Relaxed structures from a DFT study of these cases:
- tetrakis(tert-butoxo)hafnium adsorbed on a full inhibitor layer of acetic acid (bound by AcOH → C2H3O2* + ½ H2; 6.7 per nm²) on bare Cu(111)
- tetrakis(tert-butoxo)hafnium adsorbed on a full inhibitor layer of acetic acid (bound by AcOH → C2H3O2* + ½ H2; 6.7 per nm²), less one molecule per cell, on bare Cu(111)
- the reaction Hf(OtBu)4 → C16H35HfO4* + H* (by C-H scission; Hf(OtBu)4 = tetrakis(tert-butoxo)hafnium) at a full inhibitor layer of acetic acid (bound by AcOH → C2H3O2* + ½ H2; 6.7 per nm²), less one molecule per cell, on bare Cu(111)

They can include metastable forms and reference structures, such as a clean host or a free molecule. Learned potentials proposed many of the starting structures, and made any amorphous part.

A slab (C36Cu108H66HfO24), relaxed in r2SCAN+rVV10 with the first 54 atoms held:
235
Lattice="13.0813 0 0 -6.5407 11.3288 0 0 0 32.5" pbc="T T F"
Cu 2.907 0 6
Cu 7.267 0 6
Cu 11.628 0 6
Cu 0.727 1.259 6
Cu 5.087 1.259 6
Cu 9.448 1.259 6
Cu -1.454 2.518 6
Cu 2.907 2.518 6
Cu 7.267 2.518 6
Cu 0.727 3.776 6
Cu 5.087 3.776 6
Cu 9.448 3.776 6
Cu -1.454 5.035 6
Cu 2.907 5.035 6
Cu 7.267 5.035 6
Cu -3.634 6.294 6
Cu 0.727 6.294 6
Cu 5.087 6.294 6
Cu -1.454 7.553 6
Cu 2.907 7.553 6
Cu 7.267 7.553 6
Cu -3.634 8.811 6
Cu 0.727 8.811 6
Cu 5.087 8.811 6
Cu -5.814 10.07 6
Cu -1.453 10.07 6
Cu 2.907 10.07 6
Cu 1.454 0 8.056
Cu 5.814 0 8.056
Cu 10.174 0 8.056
Cu -0.727 1.259 8.056
Cu 3.634 1.259 8.056
Cu 7.994 1.259 8.056
Cu 1.454 2.518 8.056
Cu 5.814 2.518 8.056
Cu 10.174 2.518 8.056
Cu -0.727 3.776 8.056
Cu 3.634 3.776 8.056
Cu 7.994 3.776 8.056
Cu -2.907 5.035 8.056
Cu 1.454 5.035 8.056
Cu 5.814 5.035 8.056
Cu -0.727 6.294 8.056
Cu 3.634 6.294 8.056
Cu 7.994 6.294 8.056
Cu -2.907 7.553 8.056
Cu 1.454 7.553 8.056
Cu 5.814 7.553 8.056
Cu -5.087 8.811 8.056
Cu -0.727 8.811 8.056
Cu 3.634 8.811 8.056
Cu -2.907 10.07 8.056
Cu 1.454 10.07 8.056
Cu 5.814 10.07 8.056
Cu 6.514 1.243 10.07
Cu 10.905 1.242 10.134
Cu 4.343 2.491 10.142
Cu 8.734 2.503 10.079
Cu 2.158 3.735 10.086
Cu 6.542 3.745 10.081
Cu 10.897 3.756 10.142
Cu -0.019 5.002 10.124
Cu 4.362 5.014 10.078
Cu 8.693 5.01 10.084
Cu -2.183 6.274 10.073
Cu 2.158 6.287 10.089
Cu 6.518 6.285 10.125
Cu -0.006 7.536 10.058
Cu 4.35 7.539 10.137
Cu 8.693 7.561 10.083
Cu -2.207 8.805 10.131
Cu 2.195 8.8 10.08
Cu -0.025 10.047 10.054
Cu -2.202 11.314 10.126
Cu 2.196 11.312 10.09
Cu 2.167 1.247 10.154
Cu -0.002 2.49 10.168
Cu 6.532 8.796 10.153
Cu -4.384 10.051 10.164
Cu 4.363 10.06 10.153
Cu 6.539 11.311 10.187
Cu 2.898 5.029 12.016
Cu 9.437 6.27 12.007
Cu 0.723 8.813 12.025
Cu 0.709 11.28 12.015
Cu 9.426 1.251 12.123
Cu 7.28 2.436 12.064
Cu 5.12 3.745 12.098
Cu 9.409 3.802 12.134
Cu 7.245 4.984 12.125
Cu 0.709 6.295 12.108
Cu -1.44 7.537 12.075
Cu 2.847 7.52 12.146
Cu -1.428 10.039 12.146
Cu -3.622 11.294 12.144
Cu 11.585 0 12.212
Cu 0.751 1.247 12.242
Cu 5.111 1.239 12.179
Cu 11.617 2.522 12.178
Cu 2.936 2.552 12.193
Cu 0.724 3.794 12.169
Cu -1.514 5.029 12.175
Cu 5.017 6.269 12.166
Cu 7.267 7.473 12.168
Cu -3.62 8.751 12.196
Cu 5.061 8.778 12.161
Cu 7.251 10.015 12.239
Cu 2.857 10.054 12.158
O 8.401 1.726 13.848
O 6.164 4.159 13.842
O -0.325 7.149 13.774
O -0.901 10.185 14.034
O 2.928 0.009 14.073
O 5.513 1.102 14.115
O 11.555 2.457 14.124
O 3.11 3.244 14.095
O 9.035 3.858 14.103
O 1.124 4.293 14.051
O 4.874 5.958 14.142
O 7.716 6.944 14.064
O 2.513 7.612 14.083
O -3.443 8.108 14.085
O 5.129 8.753 14.097
O 2.333 9.854 14.054
O 11.368 0.224 14.16
O 1.063 1.246 14.204
O -1.615 5.366 14.157
O 7.124 9.766 14.202
C 8.639 2.766 14.56
C 2.176 3.906 14.633
C 5.568 5.021 14.583
C -0.897 6.303 14.557
C 8.762 7.383 14.629
C 2.418 8.736 14.642
C -0.88 11.296 14.642
C 2.052 0.65 14.709
C 11.491 1.349 14.715
C 6.112 9.225 14.722
C 8.388 2.623 16.029
H 9.445 5.951 15.998
C -0.651 6.501 16.02
C 8.997 6.949 16.05
C 2.338 4.318 16.07
C 5.748 4.868 16.063
H 2.674 5.36 16.065
C 2.359 8.761 16.144
C -0.593 11.233 16.117
C 2.251 0.712 16.199
C 11.574 1.358 16.22
H 7.309 2.554 16.174
H 0.426 6.473 16.186
C 6.055 9.118 16.223
H 0.483 11.079 16.232
H 6.811 4.968 16.287
H -1.001 7.496 16.302
H 3.266 1.06 16.396
H 8.823 1.692 16.389
H 5.44 3.865 16.362
H 1.31 8.717 16.447
H -0.525 0.969 16.493
H 5.742 8.11 16.497
H 2.785 9.689 16.521
H 10.825 0.689 16.647
H 5.671 0.83 16.618
H 11.461 2.366 16.613
H 8.784 3.473 16.581
H 3.079 3.706 16.576
H 1.379 4.267 16.585
H 5.177 5.618 16.606
H -1.146 5.735 16.612
H 8.056 6.879 16.593
H -3.398 7.625 16.554
H 2.884 7.901 16.558
H 5.294 9.811 16.587
H -1.109 10.384 16.564
H -4.379 11.032 16.607
H 1.535 1.373 16.679
H 7.012 9.36 16.68
H 0.344 2.69 18.345
H 8.525 0.265 18.354
H 10.457 3.94 18.377
H -3.09 5.653 18.366
H 1.076 10.092 18.596
H 0.247 0.174 18.669
H 7.547 4.882 18.827
H 4.2 10.461 18.767
H 2.023 2.704 18.917
H 8.084 3.192 18.907
C -2.77 4.826 19.003
H 3.379 8.901 18.959
C 1.512 10.954 19.104
C 0.978 2.762 19.23
H 1.908 0.145 19.288
C 7.95 4.109 19.486
H -1.809 5.085 19.453
C 3.71 9.799 19.485
H 7.252 0.194 19.581
C 0.86 0.275 19.566
H 0.807 3.734 19.697
C 9.282 4.542 20.094
C 2.539 10.52 20.146
C 0.631 1.642 20.206
H 4.446 9.51 20.239
H 7.225 3.912 20.277
H -5.959 10.812 20.265
H 8.705 6.612 20.4
O -0.74 1.754 20.523
O 9.572 0.35 20.783
H 1.488 8.721 20.753
O 9.761 3.486 20.898
C 9.092 5.771 20.979
C 1.888 9.633 21.202
H 2.509 1.693 21.297
Hf 10.63 1.836 21.381
H -3.037 6.064 21.425
C 1.438 1.776 21.494
H 1.071 10.168 21.69
H 8.388 5.547 21.782
H 1.244 2.744 21.96
H 2.621 9.356 21.961
H 1.151 0.993 22.199
O 10.86 1.75 23.284
H 8.891 0.662 24.663
C 10.777 1.713 24.692
H 9.18 3.165 24.743
H 3.77 10.934 24.714
H 10.802 3.866 24.846
H 12.619 0.602 24.87
H -0.257 2.359 24.919
C 9.888 0.539 25.09
C 12.189 1.533 25.242
C 10.176 3.032 25.169
H 9.795 0.466 26.175
H 12.184 1.502 26.333
H 10.096 3.056 26.257

A slab (C36Cu108H66HfO24), relaxed in r2SCAN+rVV10 with the first 54 atoms held:
235
Lattice="13.0813 0 0 -6.5407 11.3288 0 0 0 32.5" pbc="T T F"
Cu 2.907 0 6
Cu 7.267 0 6
Cu 11.628 0 6
Cu 0.727 1.259 6
Cu 5.087 1.259 6
Cu 9.448 1.259 6
Cu -1.454 2.518 6
Cu 2.907 2.518 6
Cu 7.267 2.518 6
Cu 0.727 3.776 6
Cu 5.087 3.776 6
Cu 9.448 3.776 6
Cu -1.454 5.035 6
Cu 2.907 5.035 6
Cu 7.267 5.035 6
Cu -3.634 6.294 6
Cu 0.727 6.294 6
Cu 5.087 6.294 6
Cu -1.454 7.553 6
Cu 2.907 7.553 6
Cu 7.267 7.553 6
Cu -3.634 8.811 6
Cu 0.727 8.811 6
Cu 5.087 8.811 6
Cu -5.814 10.07 6
Cu -1.453 10.07 6
Cu 2.907 10.07 6
Cu 1.454 0 8.056
Cu 5.814 0 8.056
Cu 10.174 0 8.056
Cu -0.727 1.259 8.056
Cu 3.634 1.259 8.056
Cu 7.994 1.259 8.056
Cu 1.454 2.518 8.056
Cu 5.814 2.518 8.056
Cu 10.174 2.518 8.056
Cu -0.727 3.776 8.056
Cu 3.634 3.776 8.056
Cu 7.994 3.776 8.056
Cu -2.907 5.035 8.056
Cu 1.454 5.035 8.056
Cu 5.814 5.035 8.056
Cu -0.727 6.294 8.056
Cu 3.634 6.294 8.056
Cu 7.994 6.294 8.056
Cu -2.907 7.553 8.056
Cu 1.454 7.553 8.056
Cu 5.814 7.553 8.056
Cu -5.087 8.811 8.056
Cu -0.727 8.811 8.056
Cu 3.634 8.811 8.056
Cu -2.907 10.07 8.056
Cu 1.454 10.07 8.056
Cu 5.814 10.07 8.056
Cu -0.008 7.529 10.047
Cu 6.519 1.23 10.084
Cu 10.9 1.237 10.135
Cu 4.339 2.497 10.13
Cu 8.733 2.5 10.081
Cu 2.153 3.737 10.085
Cu 6.543 3.738 10.078
Cu 10.895 3.752 10.148
Cu -0.023 4.998 10.123
Cu 4.36 5.016 10.076
Cu 8.692 5.005 10.088
Cu -2.187 6.267 10.073
Cu 2.158 6.286 10.088
Cu 6.518 6.281 10.122
Cu 4.352 7.538 10.137
Cu 8.696 7.558 10.08
Cu -2.206 8.804 10.12
Cu 2.2 8.798 10.079
Cu 6.534 8.795 10.149
Cu -0.016 10.046 10.052
Cu -2.204 11.321 10.113
Cu 2.178 11.306 10.114
Cu 2.165 1.248 10.154
Cu -0.004 2.485 10.171
Cu -4.383 10.049 10.16
Cu 4.361 10.061 10.153
Cu 6.539 11.309 10.188
Cu 2.898 5.031 12.017
Cu 9.434 6.265 12.011
Cu 0.729 8.783 12.005
Cu 9.422 1.241 12.125
Cu 7.279 2.431 12.064
Cu 5.116 3.76 12.086
Cu 9.409 3.795 12.149
Cu 7.245 4.981 12.123
Cu 0.707 6.286 12.107
Cu -1.441 7.541 12.062
Cu 2.853 7.514 12.147
Cu -1.447 10.043 12.108
Cu 0.689 11.249 12.079
Cu -3.612 11.295 12.139
Cu 11.593 0 12.209
Cu 5.087 1.28 12.166
Cu 11.618 2.518 12.18
Cu 2.925 2.563 12.186
Cu 0.718 3.795 12.169
Cu -1.517 5.03 12.183
Cu 5.025 6.275 12.167
Cu 7.277 7.48 12.154
Cu -3.607 8.753 12.191
Cu 5.074 8.777 12.158
Cu 2.866 10.041 12.168
Cu 7.263 10.014 12.236
Cu 0.763 1.242 12.251
O 8.376 1.709 13.845
O 6.195 4.17 13.823
O -0.338 7.18 13.77
O -0.467 10.472 13.832
O 7.805 6.919 14.018
O 11.589 2.45 14.127
O 3.101 3.286 14.079
O 9.059 3.822 14.129
O 1.086 4.278 14.062
O 4.904 5.964 14.149
O 2.522 7.6 14.08
O -3.41 8.168 14.105
O 5.165 8.729 14.09
O 2.466 9.848 14.087
O -3.563 11.304 14.072
O 11.416 0.216 14.158
O 1.119 1.221 14.214
O 5.435 1.265 14.157
O -1.625 5.396 14.163
O 7.154 9.751 14.201
C 5.799 0.15 14.582
C 8.656 2.729 14.573
C 2.145 3.901 14.636
C 5.585 5.013 14.576
C -0.918 6.343 14.557
C -4.271 7.407 14.622
C 2.107 0.621 14.715
C 11.538 1.339 14.715
C 2.491 8.722 14.655
C 6.143 9.208 14.719
C 8.438 2.55 16.045
H 9.403 5.964 16.024
C -0.687 6.563 16.019
C 2.283 4.261 16.09
C 5.73 4.808 16.052
H 2.582 5.313 16.134
C 8.994 6.979 16.05
C -0.574 11.242 16.054
C 2.319 0.689 16.203
C 11.631 1.341 16.219
H 7.362 2.586 16.219
H 0.378 6.421 16.211
C 2.442 8.717 16.159
C 6.079 9.1 16.219
H 0.453 10.922 16.236
H 5.418 3.792 16.302
H 6.784 4.907 16.312
H -0.935 7.596 16.268
H 3.319 1.087 16.384
H 8.784 1.565 16.351
H -1.237 10.427 16.35
H -0.493 0.895 16.491
H 3.026 7.884 16.548
H 5.791 8.083 16.492
H 1.402 8.589 16.471
H 10.845 0.717 16.647
H 5.744 0.806 16.633
H 11.571 2.354 16.614
H 8.933 3.331 16.62
H 3.042 3.654 16.578
H 1.322 4.153 16.59
H 5.139 5.533 16.608
H -1.267 5.871 16.621
H 8.032 6.944 16.559
H -3.4 7.635 16.577
H 2.811 9.661 16.555
H 5.297 9.771 16.575
H -4.256 11.007 16.614
H 1.581 1.32 16.691
H 7.026 9.369 16.683
H -0.893 4.203 18.227
H 8.354 4.999 18.214
H 8.523 0.178 18.314
H 6.832 2.983 18.524
H 0.201 1.986 18.606
H 1.261 9.938 18.715
H 4.326 10.633 18.658
H 0.536 5.097 18.774
H 7.115 6.075 18.884
H 3.685 9.02 19.021
H 1.696 2.794 19.114
C -0.388 4.615 19.103
C 7.956 5.425 19.136
C 1.626 10.878 19.133
H 5.564 4.036 19.181
C 6.445 3.442 19.435
C 0.736 2.404 19.461
C 3.953 9.986 19.455
H 7.335 0.064 19.619
H -1.036 5.372 19.55
H 8.739 6.029 19.599
H 6.144 2.647 20.121
C -0.103 3.502 20.107
C 7.525 4.307 20.08
C 2.752 10.637 20.135
H 0.923 1.6 20.175
H 4.758 9.837 20.177
O 8.65 3.49 20.327
O -1.336 2.941 20.5
O 9.704 0.557 20.647
H 1.938 8.798 20.956
Hf 10.012 2.392 21.118
H 1.558 4.495 21.091
C 0.591 4.057 21.347
H 6.166 5.52 21.26
C 2.261 9.783 21.3
C 7.037 4.878 21.407
H -0.029 4.827 21.811
H 1.419 10.272 21.793
H 7.828 5.466 21.876
H 3.061 9.653 22.032
H 0.75 3.259 22.075
H 6.763 4.069 22.086
O 9.918 2.58 23.022
H 10.402 0.376 24.392
H 8.67 0.738 24.431
C 9.94 2.484 24.43
H -0.997 2.239 24.497
H 7.887 3.128 24.608
H -1.538 3.922 24.59
H 9.069 4.445 24.664
C 9.646 1.038 24.817
C 11.325 2.903 24.915
C 8.87 3.42 24.983
H 9.645 0.915 25.902
H 11.387 2.862 26.004
H 8.85 3.392 26.074

A slab (C36Cu108H66HfO24), relaxed in r2SCAN+rVV10 with the first 54 atoms held:
235
Lattice="13.0813 0 0 -6.5407 11.3288 0 0 0 32.5" pbc="T T F"
Cu 2.907 0 6
Cu 7.267 0 6
Cu 11.628 0 6
Cu 0.727 1.259 6
Cu 5.087 1.259 6
Cu 9.448 1.259 6
Cu -1.454 2.518 6
Cu 2.907 2.518 6
Cu 7.267 2.518 6
Cu 0.727 3.776 6
Cu 5.087 3.776 6
Cu 9.448 3.776 6
Cu -1.454 5.035 6
Cu 2.907 5.035 6
Cu 7.267 5.035 6
Cu -3.634 6.294 6
Cu 0.727 6.294 6
Cu 5.087 6.294 6
Cu -1.454 7.553 6
Cu 2.907 7.553 6
Cu 7.267 7.553 6
Cu -3.634 8.811 6
Cu 0.727 8.811 6
Cu 5.087 8.811 6
Cu -5.814 10.07 6
Cu -1.453 10.07 6
Cu 2.907 10.07 6
Cu 1.454 0 8.056
Cu 5.814 0 8.056
Cu 10.174 0 8.056
Cu -0.727 1.259 8.056
Cu 3.634 1.259 8.056
Cu 7.994 1.259 8.056
Cu 1.454 2.518 8.056
Cu 5.814 2.518 8.056
Cu 10.174 2.518 8.056
Cu -0.727 3.776 8.056
Cu 3.634 3.776 8.056
Cu 7.994 3.776 8.056
Cu -2.907 5.035 8.056
Cu 1.454 5.035 8.056
Cu 5.814 5.035 8.056
Cu -0.727 6.294 8.056
Cu 3.634 6.294 8.056
Cu 7.994 6.294 8.056
Cu -2.907 7.553 8.056
Cu 1.454 7.553 8.056
Cu 5.814 7.553 8.056
Cu -5.087 8.811 8.056
Cu -0.727 8.811 8.056
Cu 3.634 8.811 8.056
Cu -2.907 10.07 8.056
Cu 1.454 10.07 8.056
Cu 5.814 10.07 8.056
Cu 2.194 1.23 10.124
Cu 6.524 1.215 10.078
Cu -0.018 2.505 10.089
Cu 4.357 2.486 10.135
Cu 8.744 2.506 10.085
Cu 2.183 3.737 10.071
Cu 6.542 3.76 10.06
Cu -0.007 5.037 10.091
Cu 4.339 5.016 10.097
Cu 8.706 5.026 10.126
Cu -2.182 6.274 10.08
Cu 2.167 6.297 10.09
Cu 6.508 6.275 10.126
Cu 4.339 7.547 10.139
Cu 8.69 7.548 10.098
Cu 0.011 7.566 10.051
Cu -2.198 8.807 10.101
Cu 2.16 8.816 10.12
Cu -4.394 10.05 10.138
Cu -0.002 10.028 10.074
Cu -2.19 11.306 10.128
Cu 2.186 11.318 10.12
Cu 6.513 11.279 10.128
Cu 10.894 1.241 10.164
Cu 10.9 3.759 10.153
Cu 6.526 8.777 10.153
Cu 4.351 10.058 10.161
Cu 7.256 2.452 12.004
Cu -1.417 7.582 12.021
Cu 0.749 1.23 12.06
Cu 5.098 3.728 12.078
Cu 0.718 3.752 12.053
Cu 2.867 5.014 12.067
Cu 7.231 4.968 12.14
Cu -3.602 6.295 12.073
Cu 0.697 6.378 12.06
Cu 2.839 7.567 12.117
Cu -3.622 8.768 12.141
Cu -1.412 10.033 12.105
Cu 0.729 11.251 12.057
Cu 11.634 0.006 12.225
Cu 5.089 1.249 12.192
Cu 9.403 1.274 12.195
Cu -1.411 2.503 12.196
Cu 2.917 2.481 12.198
Cu 9.43 3.785 12.159
Cu -1.45 5.007 12.151
Cu 4.998 6.26 12.158
Cu 7.246 7.452 12.176
Cu 5.075 8.776 12.177
Cu 7.266 10.023 12.214
Cu 2.891 10.071 12.151
Cu -3.65 11.312 12.182
O 1.68 4.716 13.741
O -0.348 7.258 13.679
O -0.19 10.443 13.727
O 6.111 4.119 13.883
O -3.454 7.092 13.941
O -3.197 10.31 13.942
O 2.474 7.673 14.019
O 8.842 1.597 14.117
O 9.129 3.826 14.125
O -1.251 5.254 14.134
O 4.704 5.848 14.107
O 7.423 6.8 14.144
O 5.217 8.708 14.126
O 2.611 9.917 14.068
O 11.624 0.218 14.207
O 5.434 1.103 14.212
O -1.138 2.438 14.177
O 2.849 2.881 14.241
O 7.23 9.689 14.184
C 6.035 0.055 14.538
C -0.782 6.353 14.479
C 2.078 3.813 14.555
C 5.36 4.893 14.571
C 8.586 6.828 14.615
C 2.552 8.783 14.608
C 8.846 2.732 14.677
C 6.227 9.144 14.724
C 11.767 1.334 14.761
H 1.564 0.493 15.086
C -3.387 10.421 15.171
H 3.093 1.139 15.643
C 2.426 0.276 15.717
H 0.427 3.876 15.85
C 1.516 3.905 15.943
C -0.68 6.703 15.931
C 5.242 4.58 16.036
O -2.895 9.544 15.975
C -0.071 11.181 15.961
H 1.016 11.295 15.977
H 7.342 2.654 16.146
C 8.43 2.758 16.127
H 4.943 3.535 16.136
H 9.558 5.75 16.146
C 8.797 6.529 16.073
H -1.287 7.6 16.087
C 2.574 8.747 16.12
H 0.36 6.946 16.153
C 6.237 9.006 16.227
C 11.746 1.347 16.275
H -0.312 10.164 16.271
H 1.792 4.867 16.382
H 6.217 4.697 16.512
H 4.515 5.238 16.51
H 3.045 7.824 16.459
H 5.829 8.033 16.501
H 1.549 8.783 16.494
H 3.11 9.615 16.503
H 6.003 0.581 16.625
H 10.966 0.674 16.633
H -0.376 0.972 16.641
H 1.867 3.086 16.563
H 8.709 3.696 16.604
H -1.026 5.886 16.563
H 7.873 6.218 16.556
H -3.903 7.434 16.552
H 7.245 9.126 16.625
H 5.59 9.78 16.646
H 8.859 1.911 16.659
H 11.588 2.357 16.654
H 2.121 0.107 16.751
H 3.655 2.1 17.686
Cu -2.672 9.452 17.753
H -0.296 8.182 18.028
H -2.445 6.8 18.217
H 1.211 1.615 18.322
H 3.521 3.739 18.332
C 3.744 2.703 18.59
H 7.264 1.525 18.694
H 1.445 11.243 18.8
H 4.778 2.649 18.939
H 1.037 3.244 18.983
C -0.148 8.043 19.099
C 1.347 2.223 19.216
H 0.463 7.148 19.24
C 7.921 0.888 19.289
H 8.916 1.337 19.294
C -2.286 6.718 19.293
H -1.753 5.785 19.485
H 0.399 8.905 19.487
O -2.27 9.116 19.531
C 2.801 2.188 19.666
H -3.259 6.676 19.785
C -1.484 7.899 19.807
O 3.137 0.824 19.922
H 0.701 1.828 20.004
O 6.089 0.164 20.635
Hf -2.228 10.833 20.626
C 7.384 0.748 20.707
H 6.598 2.758 20.776
H 2.75 4.028 20.808
C 2.986 2.973 20.961
H 1.802 10.174 21.069
H 4.022 2.901 21.302
C -1.289 7.811 21.314
C 7.245 2.113 21.373
H 8.219 2.596 21.465
C 1.725 11.155 21.542
H 9.272 0.239 21.638
H -0.734 6.904 21.558
H 2.331 2.581 21.742
H -0.706 8.657 21.693
H -2.247 7.784 21.835
H 6.812 2.006 22.37
O -2.778 10.48 22.426
H 1.302 11.03 22.541
H 1.689 0.644 23.075
H -5.266 10.266 23.277
H 3.993 1.464 23.689
C -3.214 10.739 23.749
C -4.697 11.093 23.702
H -3.558 8.647 24.158
H 5.208 0.32 24.287
C 4.146 0.572 24.301
H -1.927 9.208 24.561
C -2.984 9.477 24.573
H -5.081 11.305 24.701
H 3.858 0.804 25.328
H -3.293 9.627 25.609

A slab (C36Cu108H66HfO24), relaxed in r2SCAN+rVV10 with the first 54 atoms held:
235
Lattice="13.0813 0 0 -6.5407 11.3288 0 0 0 32.5" pbc="T T F"
Cu 2.907 0 6
Cu 7.267 0 6
Cu 11.628 0 6
Cu 0.727 1.259 6
Cu 5.087 1.259 6
Cu 9.448 1.259 6
Cu -1.454 2.518 6
Cu 2.907 2.518 6
Cu 7.267 2.518 6
Cu 0.727 3.776 6
Cu 5.087 3.776 6
Cu 9.448 3.776 6
Cu -1.454 5.035 6
Cu 2.907 5.035 6
Cu 7.267 5.035 6
Cu -3.634 6.294 6
Cu 0.727 6.294 6
Cu 5.087 6.294 6
Cu -1.454 7.553 6
Cu 2.907 7.553 6
Cu 7.267 7.553 6
Cu -3.634 8.811 6
Cu 0.727 8.811 6
Cu 5.087 8.811 6
Cu -5.814 10.07 6
Cu -1.453 10.07 6
Cu 2.907 10.07 6
Cu 1.454 0 8.056
Cu 5.814 0 8.056
Cu 10.174 0 8.056
Cu -0.727 1.259 8.056
Cu 3.634 1.259 8.056
Cu 7.994 1.259 8.056
Cu 1.454 2.518 8.056
Cu 5.814 2.518 8.056
Cu 10.174 2.518 8.056
Cu -0.727 3.776 8.056
Cu 3.634 3.776 8.056
Cu 7.994 3.776 8.056
Cu -2.907 5.035 8.056
Cu 1.454 5.035 8.056
Cu 5.814 5.035 8.056
Cu -0.727 6.294 8.056
Cu 3.634 6.294 8.056
Cu 7.994 6.294 8.056
Cu -2.907 7.553 8.056
Cu 1.454 7.553 8.056
Cu 5.814 7.553 8.056
Cu -5.087 8.811 8.056
Cu -0.727 8.811 8.056
Cu 3.634 8.811 8.056
Cu -2.907 10.07 8.056
Cu 1.454 10.07 8.056
Cu 5.814 10.07 8.056
Cu 6.525 1.225 10.077
Cu 10.903 1.246 10.142
Cu 4.344 2.489 10.133
Cu 8.74 2.501 10.083
Cu 2.163 3.736 10.085
Cu 6.545 3.739 10.073
Cu 10.905 3.76 10.141
Cu -0.008 5.02 10.127
Cu 4.355 5.013 10.074
Cu 8.694 5.007 10.079
Cu -2.167 6.284 10.072
Cu 2.152 6.296 10.085
Cu 6.508 6.28 10.128
Cu 4.336 7.544 10.13
Cu 0.01 7.56 10.084
Cu 8.679 7.55 10.071
Cu -2.192 8.796 10.1
Cu 2.162 8.806 10.102
Cu 0.003 10.025 10.068
Cu -4.395 10.061 10.138
Cu 4.357 10.06 10.144
Cu -2.196 11.313 10.11
Cu 2.199 11.314 10.088
Cu 2.171 1.246 10.16
Cu 0.002 2.493 10.173
Cu 6.527 8.793 10.153
Cu 6.535 11.313 10.187
Cu 2.883 5.042 12.016
Cu 9.441 6.271 11.988
Cu 0.726 11.243 12.016
Cu 7.281 2.431 12.057
Cu 5.119 3.743 12.077
Cu 9.411 3.8 12.13
Cu 7.243 4.979 12.122
Cu 0.701 6.345 12.112
Cu 2.829 7.546 12.114
Cu -1.433 7.578 12.081
Cu -3.633 8.745 12.11
Cu -1.399 10.047 12.071
Cu 2.853 10.052 12.116
Cu -3.605 11.275 12.145
Cu 11.59 0.002 12.204
Cu 0.77 1.237 12.247
Cu 5.121 1.229 12.159
Cu 9.411 1.258 12.153
Cu -1.455 2.526 12.189
Cu 2.948 2.552 12.196
Cu 0.733 3.803 12.162
Cu -1.506 5.045 12.154
Cu 5.004 6.273 12.152
Cu 7.265 7.459 12.185
Cu 5.053 8.778 12.154
Cu 7.254 10.002 12.234
O 6.137 4.169 13.835
O -0.366 7.19 13.807
O 8.494 1.725 13.962
O 1.165 4.284 14.041
O 2.425 7.672 14.009
O 2.286 9.916 13.969
O 5.534 1.199 14.142
O 11.591 2.441 14.144
O 3.102 3.151 14.143
O 9.053 3.892 14.093
O -1.569 5.331 14.132
O 4.769 5.918 14.114
O 5.105 8.738 14.09
O -0.738 10.301 14.141
O -3.577 11.27 14.109
O 11.387 0.208 14.151
O 1.098 1.177 14.224
O 7.565 6.854 14.171
O -3.62 7.984 14.219
O 7.116 9.721 14.206
Cu -2.227 9.185 14.27
C 8.704 2.805 14.608
C 5.468 4.986 14.562
C -0.876 6.275 14.554
C 2.305 8.798 14.558
C 5.784 0.136 14.724
C 2.07 0.58 14.743
C 11.521 1.324 14.72
C 2.163 3.817 14.661
C 6.099 9.181 14.718
C 8.601 7.211 14.766
H 9.435 5.712 15.941
C 5.544 4.765 16.041
C -0.613 6.401 16.026
C 8.486 2.751 16.095
C 2.219 4.124 16.135
C 8.909 6.655 16.121
C 2.151 8.824 16.055
C 6.202 0.149 16.161
H 7.295 0.167 16.161
C 2.245 0.618 16.235
C 11.607 1.305 16.225
H 5.222 3.744 16.249
H 2.495 5.176 16.241
H 0.464 6.46 16.18
C 6.054 9.025 16.217
H 7.41 2.749 16.273
H 1.085 8.855 16.291
H 6.583 4.854 16.354
H -1.047 7.337 16.389
H 3.267 0.928 16.464
H 12.562 0.854 16.496
H 8.89 1.829 16.505
H 2.589 7.932 16.5
H 5.693 8.024 16.459
H 2.615 9.722 16.461
H 10.82 0.673 16.639
H 11.55 2.312 16.636
H 2.953 3.508 16.649
H 8.932 3.612 16.59
H 1.23 3.987 16.573
H 4.924 5.475 16.582
H -1.032 5.557 16.569
H 5.34 9.745 16.621
H -4.432 10.937 16.626
H 5.831 1.038 16.669
H 1.539 1.297 16.706
H 7.993 6.453 16.673
H -3.527 7.32 16.688
H 7.03 9.201 16.667
H -0.661 10.576 16.676
H -2.377 9.016 17.3
H -2.422 10.532 18.203
H 5.452 2.7 18.312
C -2.67 9.468 18.255
H -0.111 8.343 18.4
H -3.753 9.375 18.367
H -5.919 11.107 18.508
H 7.257 0.984 18.728
H 1.083 2.254 18.746
H -2.155 6.783 18.745
H 6.462 3.953 19.053
H -0.137 9.952 19.151
C 5.712 3.184 19.255
C -0.443 8.911 19.272
H 5.613 11.269 19.348
C -1.957 8.826 19.443
H 8.293 2.172 19.538
C -6.398 11.106 19.488
H -0.468 2.476 19.58
C -2.4 7.38 19.627
C 7.481 1.456 19.687
C 0.59 2.236 19.72
H 4.814 3.662 19.65
H -3.479 7.334 19.792
H 6.831 10.125 19.945
C 6.235 2.144 20.24
H 0.053 8.506 20.156
H 1.041 3.008 20.348
H 7.819 0.684 20.382
C 0.755 0.864 20.368
O 5.23 1.164 20.411
O 2.138 0.596 20.494
H -1.899 6.94 20.492
O -2.318 9.555 20.607
Hf 3.856 0.047 21.164
H 7.317 3.533 21.514
C 6.532 2.776 21.597
H 12.137 1.047 21.71
C 0.129 0.848 21.76
H 5.632 3.247 22
H -6.261 11.201 22.227
H 6.861 2.007 22.3
H 0.595 1.608 22.391
O 3.884 0.091 23.082
H -1.375 9.242 23.786
H -3.877 9.311 24.101
H -0.39 10.654 24.212
C -2.517 10.96 24.414
C -1.276 10.076 24.484
H -4.653 10.797 24.679
C -3.769 10.164 24.774
H 5.043 1.432 25.025
H 3.286 1.483 25.245
C 4.17 0.848 25.322
H -1.133 9.676 25.49
H -3.715 9.791 25.799
H 4.292 0.544 26.363
